Relaxed point defects in CdRh2O4 (Fd-3m)

Each is one defect in a periodic cell, named by the atoms that it adds and removes. Nearby atoms may have rearranged, and its site needn't be the most stable one. Unless it was free, the lattice is the bulk crystal's, which may come from another functional.

One interstitial He atom (Cd10HeO40Rh20), relaxed in PBEsol with the lattice free:
71
Lattice="-0.0378 -8.7669 -0.038 8.7658 -4.3267 4.4004 -4.3644 -4.3643 8.7261" pbc="T T T"
O 0.116 -2.345 0.149
Cd 1.159 -7.542 1.185
O 0.142 -4.178 2.027
O 2.008 -2.296 2.038
Rh 4.352 -6.531 2.197
Rh 2.175 -4.316 2.209
Rh -0.014 -2.148 2.189
O -0.18 -8.876 2.348
O 2.354 -6.321 2.401
O 4.208 -4.494 2.371
Cd 3.237 -9.828 3.278
Cd -1.123 -5.457 3.263
O -0.202 -10.75 4.183
O -2.057 -8.902 4.185
O 6.707 -8.882 4.218
O 4.211 -6.355 4.233
O 2.345 -4.481 4.241
He 8.71 -13.075 4.381
Rh 6.55 -10.912 4.378
Rh -0.029 -8.723 4.364
Rh 8.735 -8.695 4.397
Rh 2.177 -6.513 4.404
Rh 4.379 -4.327 4.4
O 4.52 -11.068 4.525
O 2.001 -8.545 4.535
O 0.146 -6.691 4.54
O 6.394 -4.183 4.551
Cd 1.048 -11.995 5.458
Cd 5.478 -7.608 5.492
O 4.518 -12.929 6.387
O -2.388 -11.092 6.368
O 6.39 -11.052 6.404
O 0.14 -8.556 6.399
O 2.008 -6.687 6.425
Rh 6.547 -13.077 6.554
Rh 4.36 -10.899 6.552
Rh 2.17 -8.714 6.56
Rh -0.02 -6.528 6.567
Rh -2.207 -4.35 6.566
O 2.333 -10.74 6.695
O 4.201 -8.871 6.72
O -2.049 -6.375 6.716
O -0.178 -4.498 6.732
O 6.728 -6.335 6.751
Cd -1.138 -9.819 7.627
Cd 3.292 -5.432 7.662
O -2.054 -13.244 8.568
O 4.194 -10.736 8.58
O 2.339 -8.882 8.585
O -0.18 -6.359 8.594
Rh 6.534 -15.26 8.741
Rh -0.039 -13.1 8.719
Rh 2.163 -10.914 8.715
Rh -2.21 -6.515 8.742
Rh 4.369 -8.704 8.755
O 1.995 -12.946 8.879
O 0.13 -11.072 8.886
O -2.367 -8.545 8.901
O 6.398 -8.526 8.935
O 4.543 -6.677 8.937
Cd 1.103 -7.6 9.842
Cd 5.464 -11.97 9.856
O 0.132 -12.933 10.748
O 1.986 -11.106 10.719
O 4.521 -8.55 10.772
Rh 4.354 -15.279 10.93
Rh 2.165 -13.111 10.91
O 2.332 -15.131 11.081
O 4.198 -13.249 11.092
Cd 3.183 -9.885 11.933
O 4.224 -15.082 12.97
